Relaxed structures from a DFT study of Al at the coincidence interface of Cu(111) with Al-terminated wurtzite AlN(0001)

They can include metastable forms and reference structures, such as a clean host or a free molecule. Learned potentials proposed many of the starting structures, and made any amorphous part.

A periodic cell (Al37Cu90N36), relaxed in r2SCAN with the first 31 atoms held:
163
Lattice="8.849 2.1896 0 -6.3207 6.5687 0 0 0 24.834" pbc="T T T"
Al -0.415 1.695 21.163
Al 2.532 2.424 21.188
Al 5.483 3.158 21.188
Al -2.521 3.887 21.188
Al 0.422 4.62 21.188
Al 3.372 5.347 21.188
Al -4.635 6.074 21.163
Al -1.684 6.802 21.188
Al 1.267 7.54 21.163
N 2.532 8.752 21.696
N -2.098 2.185 21.773
N 0.848 2.913 21.769
N 1.684 5.836 21.773
N 4.638 6.561 21.769
N -3.369 7.286 21.773
N -0.419 8.024 21.769
N 3.796 3.643 21.854
N -1.261 5.103 21.875
Cu 6.308 2.039 23.657
Cu -1.423 2.164 23.677
Cu 3.806 2.225 23.672
Cu 1.15 2.269 23.657
Cu 2.563 4.343 23.672
Cu 5.019 4.361 23.672
Cu 1.365 6.432 23.677
Cu 3.929 6.621 23.657
Cu -3.725 6.712 23.677
Cu 2.532 8.752 23.653
Cu -0.07 4.348 23.751
Cu -2.51 4.449 23.751
Cu -1.202 6.512 23.751
Cu 5.042 1.443 0.901
Cu -0.019 1.452 0.855
Cu 2.501 1.486 0.884
Cu -1.273 3.618 0.935
Cu 3.796 3.64 0.906
Cu 6.308 3.597 0.883
Cu 1.269 3.66 0.9
Cu -5.043 5.85 0.855
Cu 0.028 5.832 0.936
Cu 2.577 5.838 0.882
Cu 5.075 5.819 0.899
Cu -2.54 5.852 0.936
Cu 1.278 8 0.855
Cu 1.261 0.715 2.947
Cu 7.588 2.901 2.946
Cu 2.532 7.286 2.946
Cu -2.531 2.896 2.973
Cu 0.005 2.901 2.967
Cu 2.529 2.907 2.968
Cu 5.057 2.903 2.968
Cu -3.795 5.093 2.967
Cu -1.263 5.094 2.979
Cu 1.274 5.095 2.973
Cu 3.797 5.094 2.967
Cu -2.532 7.291 2.975
Cu 0.002 7.288 2.967
Cu -1.269 2.168 5.021
Cu 1.263 2.169 5.022
Cu 3.793 2.172 5.031
Cu 6.32 2.17 5.023
Cu -2.531 4.361 5.036
Cu -0.002 4.357 5.035
Cu 2.529 4.356 5.029
Cu 5.052 4.36 5.029
Cu -1.263 6.549 5.037
Cu 1.266 6.546 5.021
Cu -3.793 6.554 5.022
Cu 3.79 6.55 5.022
Cu 2.527 8.739 5.011
Cu -0.006 1.438 7.074
Cu 2.529 1.44 7.088
Cu 5.051 1.44 7.094
Cu -1.271 3.62 7.103
Cu 1.267 3.622 7.094
Cu 3.789 3.625 7.094
Cu 6.31 3.626 7.086
Cu -5.057 5.816 7.075
Cu -2.533 5.818 7.104
Cu 0.001 5.812 7.102
Cu 2.528 5.809 7.085
Cu 5.048 5.811 7.095
Cu 1.26 8.001 7.073
Cu 1.268 0.701 9.115
Cu 7.577 2.901 9.113
Cu 2.516 7.264 9.112
Cu -2.54 2.882 9.175
Cu 0.015 2.891 9.157
Cu 2.535 2.896 9.156
Cu 5.041 2.902 9.154
Cu -3.81 5.066 9.16
Al -1.27 5.082 9.242
Cu 1.271 5.081 9.173
Cu 3.783 5.069 9.155
Cu -2.541 7.283 9.177
Cu -0.016 7.289 9.156
Cu 2.521 8.727 11.121
Cu 1.275 2.135 11.208
Cu -1.246 2.158 11.218
Cu 6.327 2.188 11.202
Cu -3.812 6.519 11.226
Cu 3.756 6.537 11.207
Cu 1.246 6.56 11.216
Cu 3.797 2.161 11.289
Cu 0.014 4.346 11.347
Cu 2.515 4.341 11.287
Cu 5.046 4.361 11.285
Cu -1.276 6.562 11.348
Cu -2.547 4.334 11.351
Al 2.966 0.741 13.598
Al 0.837 2.916 13.597
Al 3.795 3.642 13.58
Al -4.203 4.381 13.598
Al 6.724 4.375 13.598
Al -1.261 5.101 13.606
Al 1.698 5.813 13.597
Al -0.417 8.011 13.598
Al 2.532 8.753 13.614
N -0.43 1.699 14.244
N 5.477 3.149 14.249
N 3.383 5.346 14.25
N -4.625 6.086 14.245
N 1.272 7.524 14.243
N 2.527 2.433 14.251
N -2.526 3.889 14.257
N 0.423 4.614 14.257
N -1.679 6.804 14.257
Al -0.422 1.699 16.153
Al 2.532 2.428 16.152
Al 5.48 3.156 16.151
Al -2.527 3.888 16.158
Al 0.424 4.613 16.157
Al 3.376 5.345 16.151
Al -4.628 6.079 16.153
Al -1.68 6.806 16.157
Al 1.268 7.531 16.152
N 0.847 2.912 16.768
N 3.796 3.643 16.766
N 6.741 4.374 16.767
N -1.261 5.102 16.769
N 1.689 5.828 16.767
N 4.637 6.562 16.768
N -3.364 7.295 16.768
N -0.418 8.023 16.767
N 2.532 8.752 16.756
Al 0.848 2.914 18.669
Al 3.796 3.643 18.662
Al 6.744 4.376 18.668
Al -1.261 5.103 18.665
Al 1.687 5.83 18.668
Al 4.638 6.56 18.669
Al -3.364 7.293 18.668
Al -0.42 8.024 18.669
Al 2.532 8.752 18.662
N -0.419 1.701 19.26
N 2.538 2.429 19.285
N 5.476 3.161 19.285
N -2.522 3.892 19.287
N 0.419 4.616 19.287
N 3.374 5.34 19.285
N -4.628 6.075 19.26
N -1.679 6.801 19.287
N 1.265 7.533 19.26

A periodic cell (Al37Cu90N36), relaxed in r2SCAN with the first 31 atoms held:
163
Lattice="8.849 2.1896 0 -6.3207 6.5687 0 0 0 24.834" pbc="T T T"
Al -0.415 1.695 21.163
Al 2.532 2.424 21.188
Al 5.483 3.158 21.188
Al -2.521 3.887 21.188
Al 0.422 4.62 21.188
Al 3.372 5.347 21.188
Al -4.635 6.074 21.163
Al -1.684 6.802 21.188
Al 1.267 7.54 21.163
N 2.532 8.752 21.696
N -2.098 2.185 21.773
N 0.848 2.913 21.769
N 1.684 5.836 21.773
N 4.638 6.561 21.769
N -3.369 7.286 21.773
N -0.419 8.024 21.769
N 3.796 3.643 21.854
N -1.261 5.103 21.875
Cu 6.308 2.039 23.657
Cu -1.423 2.164 23.677
Cu 3.806 2.225 23.672
Cu 1.15 2.269 23.657
Cu 2.563 4.343 23.672
Cu 5.019 4.361 23.672
Cu 1.365 6.432 23.677
Cu 3.929 6.621 23.657
Cu -3.725 6.712 23.677
Cu 2.532 8.752 23.653
Cu -0.07 4.348 23.751
Cu -2.51 4.449 23.751
Cu -1.202 6.512 23.751
Cu 5.048 1.446 0.9
Cu -0.013 1.453 0.853
Cu 2.507 1.49 0.881
Cu -1.266 3.621 0.934
Cu 3.802 3.643 0.905
Cu 6.315 3.599 0.882
Cu 1.276 3.664 0.897
Cu 0.034 5.835 0.934
Cu 2.584 5.841 0.879
Cu 5.082 5.822 0.898
Cu -5.037 5.853 0.853
Cu -2.534 5.855 0.935
Cu 1.284 8.004 0.854
Cu 1.272 0.719 2.944
Cu 7.598 2.906 2.946
Cu 2.543 7.291 2.942
Cu -2.519 2.901 2.969
Cu 0.016 2.906 2.961
Cu 2.541 2.911 2.963
Cu 5.068 2.909 2.967
Cu -3.785 5.098 2.962
Cu -1.252 5.1 2.975
Cu 1.287 5.102 2.967
Cu 3.808 5.099 2.964
Cu -2.522 7.297 2.972
Cu 0.013 7.295 2.963
Cu -1.252 2.177 5.016
Cu 1.281 2.172 5.014
Cu 3.81 2.18 5.028
Cu 6.335 2.18 5.023
Cu -2.516 4.371 5.027
Cu 0.015 4.365 5.023
Cu 2.546 4.363 5.019
Cu 5.07 4.37 5.027
Cu -3.778 6.56 5.018
Cu -1.249 6.56 5.03
Cu 1.28 6.555 5.014
Cu 3.807 6.558 5.017
Cu 2.543 8.742 5.006
Cu 0.013 1.439 7.062
Cu 2.55 1.448 7.085
Cu 5.07 1.446 7.097
Cu -1.254 3.635 7.084
Cu 1.285 3.628 7.072
Cu 3.81 3.636 7.087
Cu 6.331 3.639 7.086
Cu -5.035 5.824 7.075
Cu -2.513 5.83 7.093
Cu 0.016 5.821 7.082
Cu 2.55 5.817 7.068
Cu 5.075 5.826 7.094
Cu 1.276 8.006 7.072
Cu 1.292 0.717 9.116
Cu 0.024 2.896 9.117
Cu 2.56 2.904 9.15
Cu 7.599 2.904 9.11
Cu 1.294 5.089 9.123
Cu 3.812 5.084 9.143
Cu 2.548 7.271 9.105
Cu -2.513 2.906 9.169
Cu 5.07 2.912 9.152
Cu -3.767 5.087 9.154
Cu -1.255 5.097 9.158
Cu -2.506 7.285 9.172
Cu 0.007 7.281 9.152
Cu -6.297 6.545 11.119
Cu -1.232 2.149 11.213
Cu 1.292 2.151 11.222
Cu 6.353 2.175 11.198
Al 0.042 4.361 11.207
Cu -3.779 6.536 11.214
Cu 1.292 6.564 11.209
Cu 3.805 6.558 11.192
Cu 3.821 2.166 11.284
Cu -2.508 4.352 11.335
Cu 2.562 4.366 11.279
Cu 5.081 4.367 11.281
Cu -1.248 6.556 11.335
Al 2.957 0.741 13.592
Al 0.837 2.896 13.631
Al 3.79 3.64 13.575
Al -4.21 4.378 13.593
Al 6.718 4.374 13.593
Al -1.288 5.111 13.643
Al 1.696 5.814 13.598
Al -0.425 8.008 13.592
Al 2.523 8.747 13.611
N 5.472 3.146 14.245
N 0.41 4.609 14.244
N 3.377 5.344 14.25
N -4.631 6.083 14.243
N 1.263 7.521 14.245
N -0.441 1.691 14.252
N 2.528 2.43 14.261
N -2.539 3.883 14.266
N -1.691 6.812 14.269
Al 5.475 3.154 16.148
Al -0.43 1.693 16.158
Al 2.53 2.425 16.159
Al -2.536 3.884 16.164
Al 0.419 4.611 16.154
Al 3.371 5.343 16.151
Al -4.634 6.076 16.152
Al -1.687 6.809 16.165
Al 1.262 7.529 16.152
N 0.841 2.91 16.765
N 3.793 3.642 16.768
N 6.735 4.371 16.77
N -1.266 5.101 16.767
N 1.684 5.824 16.764
N 4.63 6.561 16.77
N -3.371 7.292 16.773
N -0.422 8.023 16.77
N 2.527 8.748 16.758
Al 0.845 2.913 18.669
Al 3.794 3.643 18.663
Al 6.74 4.374 18.67
Al -1.263 5.102 18.665
Al 1.684 5.828 18.667
Al 4.634 6.56 18.671
Al -3.368 7.291 18.672
Al -0.422 8.024 18.671
Al 2.529 8.75 18.663
N -0.421 1.7 19.259
N 2.535 2.429 19.285
N 5.473 3.16 19.287
N -2.525 3.891 19.286
N 0.416 4.615 19.286
N 3.37 5.338 19.285
N -4.631 6.074 19.262
N -1.681 6.8 19.286
N 1.262 7.531 19.26

A periodic cell (Al37Cu90N36), relaxed in r2SCAN with the first 31 atoms held:
163
Lattice="8.849 2.1896 0 -6.3207 6.5687 0 0 0 24.834" pbc="T T T"
Al -0.415 1.695 21.163
Al 2.532 2.424 21.188
Al 5.483 3.158 21.188
Al -2.521 3.887 21.188
Al 0.422 4.62 21.188
Al 3.372 5.347 21.188
Al -4.635 6.074 21.163
Al -1.684 6.802 21.188
Al 1.267 7.54 21.163
N 2.532 8.752 21.696
N -2.098 2.185 21.773
N 0.848 2.913 21.769
N 1.684 5.836 21.773
N 4.638 6.561 21.769
N -3.369 7.286 21.773
N -0.419 8.024 21.769
N 3.796 3.643 21.854
N -1.261 5.103 21.875
Cu 6.308 2.039 23.657
Cu -1.423 2.164 23.677
Cu 3.806 2.225 23.672
Cu 1.15 2.269 23.657
Cu 2.563 4.343 23.672
Cu 5.019 4.361 23.672
Cu 1.365 6.432 23.677
Cu 3.929 6.621 23.657
Cu -3.725 6.712 23.677
Cu 2.532 8.752 23.653
Cu -0.07 4.348 23.751
Cu -2.51 4.449 23.751
Cu -1.202 6.512 23.751
Cu 5.036 1.441 0.9
Cu -0.025 1.45 0.855
Cu 2.494 1.486 0.882
Cu -1.279 3.618 0.935
Cu 3.79 3.639 0.905
Cu 6.302 3.595 0.881
Cu 1.263 3.659 0.901
Cu -5.05 5.849 0.856
Cu -2.547 5.85 0.935
Cu 0.021 5.83 0.937
Cu 2.57 5.837 0.884
Cu 5.069 5.818 0.9
Cu 1.272 7.999 0.857
Cu 1.251 0.713 2.949
Cu 7.577 2.899 2.946
Cu -2.542 2.892 2.97
Cu -0.007 2.9 2.965
Cu 2.518 2.905 2.966
Cu 5.046 2.9 2.965
Cu -3.808 5.088 2.967
Cu -1.277 5.091 2.982
Cu 1.261 5.093 2.975
Cu 3.784 5.091 2.967
Cu -2.545 7.288 2.971
Cu -0.011 7.285 2.967
Cu 2.519 7.283 2.951
Cu -1.285 2.169 5.022
Cu 1.246 2.168 5.018
Cu 3.778 2.168 5.024
Cu 6.306 2.169 5.018
Cu -2.552 4.352 5.034
Cu -0.023 4.355 5.038
Cu 2.507 4.353 5.029
Cu 5.034 4.355 5.026
Cu -3.809 6.545 5.022
Cu -1.283 6.545 5.037
Cu 1.244 6.543 5.029
Cu 3.77 6.543 5.025
Cu 2.511 8.737 5.013
Cu -0.027 1.438 7.073
Cu 2.503 1.435 7.076
Cu 5.035 1.434 7.087
Cu -1.297 3.621 7.11
Cu 1.235 3.622 7.096
Cu 3.763 3.624 7.084
Cu 6.29 3.625 7.08
Cu -5.082 5.804 7.076
Cu -2.551 5.8 7.104
Cu -0.026 5.803 7.111
Cu 2.5 5.801 7.09
Cu 5.027 5.804 7.1
Cu 1.238 7.999 7.077
Cu 1.225 0.693 9.116
Cu 5.015 2.908 9.147
Cu 7.544 2.897 9.109
Cu 2.488 7.254 9.118
Cu -2.568 2.888 9.169
Cu -0.025 2.893 9.153
Cu 2.495 2.897 9.151
Cu -3.831 5.052 9.168
Cu -1.292 5.067 9.219
Cu 1.231 5.073 9.175
Cu 3.749 5.066 9.156
Al -2.564 7.264 9.198
Cu -0.035 7.273 9.158
Cu 2.476 8.717 11.125
Cu 1.228 2.13 11.206
Cu -1.287 2.152 11.2
Cu 6.291 2.175 11.199
Cu -3.861 6.505 11.249
Cu 1.209 6.544 11.219
Cu 3.718 6.532 11.217
Cu 3.758 2.162 11.302
Cu -2.572 4.331 11.337
Cu -0.025 4.336 11.322
Cu 2.482 4.338 11.291
Cu 5.017 4.358 11.279
Cu -1.304 6.543 11.348
Al 2.978 0.744 13.602
Al 0.846 2.92 13.597
Al 3.803 3.647 13.582
Al -4.195 4.384 13.597
Al 6.732 4.375 13.595
Al -1.252 5.102 13.605
Al 1.706 5.816 13.597
Al -6.306 6.565 13.616
Al -0.409 8.009 13.601
N -0.421 1.702 14.242
N 5.486 3.149 14.249
N -4.614 6.088 14.246
N 1.281 7.527 14.244
N 2.535 2.436 14.253
N -2.518 3.889 14.254
N 0.431 4.616 14.257
N 3.391 5.351 14.251
N -1.67 6.803 14.261
Al -0.416 1.7 16.152
Al 2.538 2.43 16.153
Al 5.486 3.157 16.151
Al -2.522 3.888 16.156
Al 0.43 4.614 16.157
Al 3.381 5.347 16.152
Al -4.622 6.08 16.155
Al -1.673 6.807 16.16
Al 1.274 7.532 16.153
N -2.103 2.186 16.766
N 0.852 2.913 16.768
N 3.802 3.645 16.766
N -4.206 4.374 16.768
N -1.255 5.102 16.77
N 1.695 5.829 16.767
N -6.312 6.564 16.756
N -3.358 7.297 16.769
N -0.412 8.024 16.768
Al -2.102 2.187 18.668
Al 0.851 2.914 18.669
Al 3.799 3.644 18.662
Al -1.258 5.103 18.665
Al 1.69 5.831 18.668
Al -6.314 6.563 18.662
Al 4.641 6.561 18.669
Al -3.361 7.293 18.669
Al -0.416 8.025 18.669
N -0.417 1.701 19.26
N 2.541 2.43 19.285
N 5.479 3.161 19.285
N -2.519 3.892 19.287
N 0.422 4.617 19.287
N 3.376 5.34 19.285
N -4.625 6.076 19.26
N -1.676 6.801 19.287
N 1.268 7.534 19.26

A periodic cell (Al37Cu90N36), relaxed in r2SCAN with the first 31 atoms held:
163
Lattice="8.849 2.1896 0 -6.3207 6.5687 0 0 0 24.834" pbc="T T T"
Al -0.415 1.695 21.163
Al 2.532 2.424 21.188
Al 5.483 3.158 21.188
Al -2.521 3.887 21.188
Al 0.422 4.62 21.188
Al 3.372 5.347 21.188
Al -4.635 6.074 21.163
Al -1.684 6.802 21.188
Al 1.267 7.54 21.163
N 2.532 8.752 21.696
N -2.098 2.185 21.773
N 0.848 2.913 21.769
N 1.684 5.836 21.773
N 4.638 6.561 21.769
N -3.369 7.286 21.773
N -0.419 8.024 21.769
N 3.796 3.643 21.854
N -1.261 5.103 21.875
Cu 6.308 2.039 23.657
Cu -1.423 2.164 23.677
Cu 3.806 2.225 23.672
Cu 1.15 2.269 23.657
Cu 2.563 4.343 23.672
Cu 5.019 4.361 23.672
Cu 1.365 6.432 23.677
Cu 3.929 6.621 23.657
Cu -3.725 6.712 23.677
Cu 2.532 8.752 23.653
Cu -0.07 4.348 23.751
Cu -2.51 4.449 23.751
Cu -1.202 6.512 23.751
Cu -0.011 1.449 0.856
Cu 5.051 1.442 0.902
Cu 2.51 1.484 0.883
Cu -1.264 3.618 0.935
Cu 3.805 3.639 0.905
Cu 6.318 3.595 0.883
Cu 1.278 3.659 0.899
Cu -5.035 5.849 0.855
Cu 0.037 5.83 0.936
Cu 2.586 5.837 0.88
Cu 5.085 5.817 0.899
Cu -2.53 5.85 0.938
Cu 1.286 7.999 0.856
Cu 1.28 0.71 2.948
Cu 7.605 2.898 2.949
Cu 2.548 7.281 2.945
Cu -2.511 2.894 2.972
Cu 0.023 2.898 2.963
Cu 2.548 2.902 2.965
Cu 5.076 2.901 2.968
Cu -3.778 5.088 2.966
Cu -1.244 5.091 2.982
Cu 1.292 5.092 2.972
Cu 3.815 5.091 2.963
Cu -2.514 7.287 2.976
Cu 0.019 7.285 2.97
Cu -1.24 2.168 5.021
Cu 1.292 2.163 5.016
Cu 3.823 2.168 5.029
Cu 6.346 2.167 5.026
Cu -2.506 4.36 5.036
Cu 0.026 4.353 5.035
Cu 2.558 4.35 5.022
Cu 5.081 4.359 5.027
Cu -3.766 6.546 5.024
Cu -1.238 6.545 5.043
Cu 1.288 6.539 5.025
Cu 3.815 6.543 5.019
Cu 2.551 8.729 5.007
Cu 0.031 1.426 7.065
Cu 2.571 1.43 7.082
Cu 5.087 1.43 7.102
Cu -1.242 3.625 7.105
Cu 1.304 3.618 7.085
Cu 3.83 3.62 7.088
Cu 6.344 3.622 7.085
Cu -5.023 5.805 7.073
Cu -2.496 5.811 7.115
Cu 0.029 5.805 7.11
Cu 2.562 5.798 7.079
Cu 5.086 5.81 7.095
Cu 1.292 7.991 7.076
Cu 1.324 0.685 9.115
Cu 7.618 2.882 9.118
Cu 3.828 5.062 9.146
Cu 2.563 7.253 9.108
Cu -2.504 2.882 9.178
Al 0.052 2.895 9.182
Cu 2.592 2.887 9.153
Cu 5.091 2.892 9.156
Cu -3.752 5.059 9.156
Cu -1.235 5.083 9.222
Cu 1.308 5.081 9.168
Cu -2.486 7.269 9.176
Cu 0.023 7.269 9.159
Cu -6.274 6.522 11.129
Cu -1.207 2.134 11.248
Cu 1.336 2.112 11.231
Cu 6.373 2.168 11.207
Cu -3.749 6.499 11.218
Cu 1.297 6.55 11.206
Cu 3.812 6.526 11.19
Cu 3.846 2.139 11.29
Cu -2.496 4.324 11.338
Cu 0.058 4.34 11.348
Cu 2.565 4.337 11.279
Cu 5.093 4.341 11.285
Cu -1.218 6.539 11.325
Al 2.95 0.744 13.594
Al 8.837 2.189 13.621
Al 0.819 2.917 13.6
Al 3.784 3.643 13.581
Al -4.213 4.385 13.596
Al 6.71 4.377 13.606
Al -1.272 5.105 13.604
Al 1.685 5.815 13.597
Al -0.431 8.013 13.597
N 3.373 5.349 14.246
N -4.638 6.088 14.244
N 1.258 7.526 14.244
N -0.445 1.701 14.252
N 2.513 2.437 14.251
N 5.464 3.149 14.254
N -2.538 3.893 14.257
N 0.411 4.617 14.257
N -1.694 6.807 14.255
Al 3.368 5.347 16.149
Al -0.432 1.7 16.158
Al 2.522 2.43 16.152
Al 5.47 3.157 16.154
Al -2.536 3.89 16.158
Al 0.416 4.615 16.157
Al -4.637 6.08 16.153
Al -1.689 6.808 16.156
Al 1.259 7.532 16.153
N 0.839 2.914 16.769
N 3.786 3.645 16.767
N 6.731 4.376 16.769
N -1.269 5.104 16.769
N 1.682 5.829 16.766
N 4.629 6.564 16.767
N -3.372 7.297 16.767
N -0.426 8.024 16.768
N 2.523 8.753 16.758
Al 0.844 2.915 18.67
Al 3.791 3.644 18.662
Al 6.739 4.377 18.669
Al -1.265 5.104 18.665
Al 1.683 5.831 18.668
Al 4.633 6.561 18.669
Al -3.369 7.293 18.668
Al -0.424 8.024 18.669
Al 2.527 8.753 18.663
N -0.423 1.702 19.26
N 2.534 2.43 19.285
N 5.471 3.161 19.285
N -2.526 3.893 19.287
N 0.415 4.617 19.287
N 3.369 5.34 19.285
N -4.632 6.076 19.26
N -1.684 6.802 19.287
N 1.26 7.534 19.26

A periodic cell (Al37Cu90N36), relaxed in r2SCAN with the first 31 atoms held:
163
Lattice="8.849 2.1896 0 -6.3207 6.5687 0 0 0 24.834" pbc="T T T"
Al -0.415 1.695 21.163
Al 2.532 2.424 21.188
Al 5.483 3.158 21.188
Al -2.521 3.887 21.188
Al 0.422 4.62 21.188
Al 3.372 5.347 21.188
Al -4.635 6.074 21.163
Al -1.684 6.802 21.188
Al 1.267 7.54 21.163
N 2.532 8.752 21.696
N -2.098 2.185 21.773
N 0.848 2.913 21.769
N 1.684 5.836 21.773
N 4.638 6.561 21.769
N -3.369 7.286 21.773
N -0.419 8.024 21.769
N 3.796 3.643 21.854
N -1.261 5.103 21.875
Cu 6.308 2.039 23.657
Cu -1.423 2.164 23.677
Cu 3.806 2.225 23.672
Cu 1.15 2.269 23.657
Cu 2.563 4.343 23.672
Cu 5.019 4.361 23.672
Cu 1.365 6.432 23.677
Cu 3.929 6.621 23.657
Cu -3.725 6.712 23.677
Cu 2.532 8.752 23.653
Cu -0.07 4.348 23.751
Cu -2.51 4.449 23.751
Cu -1.202 6.512 23.751
Cu 5.042 1.442 0.9
Cu -0.018 1.451 0.856
Cu 2.501 1.486 0.882
Cu -1.27 3.619 0.935
Cu 3.797 3.64 0.903
Cu 6.31 3.596 0.883
Cu 1.27 3.66 0.899
Cu -5.043 5.849 0.856
Cu 0.028 5.832 0.937
Cu 2.578 5.838 0.882
Cu 5.077 5.818 0.899
Cu -2.54 5.851 0.935
Cu 1.279 8 0.857
Cu 1.264 0.713 2.949
Cu -2.526 2.895 2.97
Cu 0.009 2.902 2.966
Cu 2.532 2.905 2.962
Cu 5.06 2.902 2.964
Cu 7.591 2.901 2.951
Cu -3.794 5.088 2.964
Cu -1.262 5.094 2.98
Cu 1.277 5.096 2.972
Cu 3.799 5.091 2.964
Cu -2.531 7.289 2.973
Cu 0.003 7.288 2.969
Cu 2.533 7.284 2.95
Cu -1.26 2.173 5.024
Cu 1.27 2.166 5.016
Cu 3.798 2.169 5.022
Cu 6.323 2.172 5.025
Cu -2.527 4.359 5.035
Cu -0.001 4.36 5.035
Cu 2.531 4.354 5.022
Cu 5.061 4.36 5.022
Cu -3.789 6.542 5.019
Cu -1.263 6.549 5.039
Cu 1.263 6.545 5.027
Cu 3.792 6.543 5.021
Cu 2.531 8.735 5.016
Cu 0 1.436 7.075
Cu 2.537 1.425 7.072
Cu 5.06 1.433 7.094
Cu -1.267 3.63 7.111
Cu 1.261 3.624 7.084
Cu 3.8 3.626 7.075
Cu 6.322 3.631 7.084
Cu -5.051 5.803 7.077
Cu -2.524 5.809 7.112
Cu -0.005 5.809 7.113
Cu 2.526 5.807 7.08
Cu 5.06 5.81 7.093
Cu 1.262 8 7.08
Cu 1.272 0.686 9.116
Cu 5.064 2.901 9.148
Cu 7.584 2.898 9.117
Cu 3.793 5.081 9.147
Cu 2.52 7.259 9.116
Cu -2.533 2.891 9.171
Cu 0 2.896 9.16
Al 2.54 2.89 9.168
Cu -3.789 5.066 9.159
Cu -1.263 5.077 9.216
Cu 1.258 5.083 9.171
Cu -2.517 7.262 9.175
Cu -0.011 7.275 9.16
Cu 2.521 8.722 11.129
Cu 1.258 2.118 11.224
Cu -1.254 2.151 11.215
Cu 6.333 2.172 11.202
Cu -3.802 6.513 11.227
Cu 3.767 6.542 11.203
Cu 1.254 6.552 11.216
Cu 3.81 2.146 11.3
Cu -2.537 4.336 11.322
Cu 0.007 4.34 11.333
Cu 2.519 4.351 11.299
Cu 5.056 4.355 11.284
Cu -1.261 6.542 11.324
Al 2.962 0.744 13.601
Al 0.836 2.92 13.604
Al 3.793 3.641 13.584
Al -4.204 4.381 13.596
Al 6.723 4.374 13.598
Al -1.263 5.103 13.6
Al 1.697 5.815 13.599
Al -0.421 8.009 13.596
Al 2.529 8.756 13.619
N -0.432 1.701 14.248
N 5.476 3.148 14.25
N -4.627 6.085 14.245
N 1.269 7.526 14.243
N 2.525 2.434 14.258
N -2.527 3.889 14.254
N 0.42 4.617 14.257
N 3.383 5.347 14.25
N -1.683 6.803 14.257
Al -0.424 1.7 16.155
Al 2.53 2.429 16.156
Al 5.479 3.156 16.151
Al -2.528 3.888 16.155
Al 0.422 4.614 16.157
Al 3.375 5.346 16.152
Al -4.629 6.079 16.154
Al -1.681 6.806 16.157
Al 1.266 7.532 16.152
N 0.845 2.913 16.77
N 3.795 3.644 16.767
N 6.739 4.375 16.768
N -1.263 5.102 16.769
N 1.689 5.828 16.767
N 4.637 6.562 16.768
N -3.365 7.295 16.769
N -0.419 8.023 16.768
N 2.53 8.752 16.757
Al 0.847 2.914 18.67
Al 3.795 3.644 18.663
Al 6.743 4.376 18.669
Al -1.262 5.103 18.665
Al 1.687 5.83 18.668
Al 4.638 6.561 18.669
Al -3.365 7.292 18.669
Al -0.421 8.024 18.669
Al 2.531 8.752 18.662
N -0.42 1.701 19.26
N 2.537 2.429 19.285
N 5.475 3.161 19.285
N -2.523 3.892 19.287
N 0.418 4.617 19.287
N 3.373 5.34 19.285
N -4.629 6.075 19.26
N -1.68 6.801 19.287
N 1.264 7.533 19.26
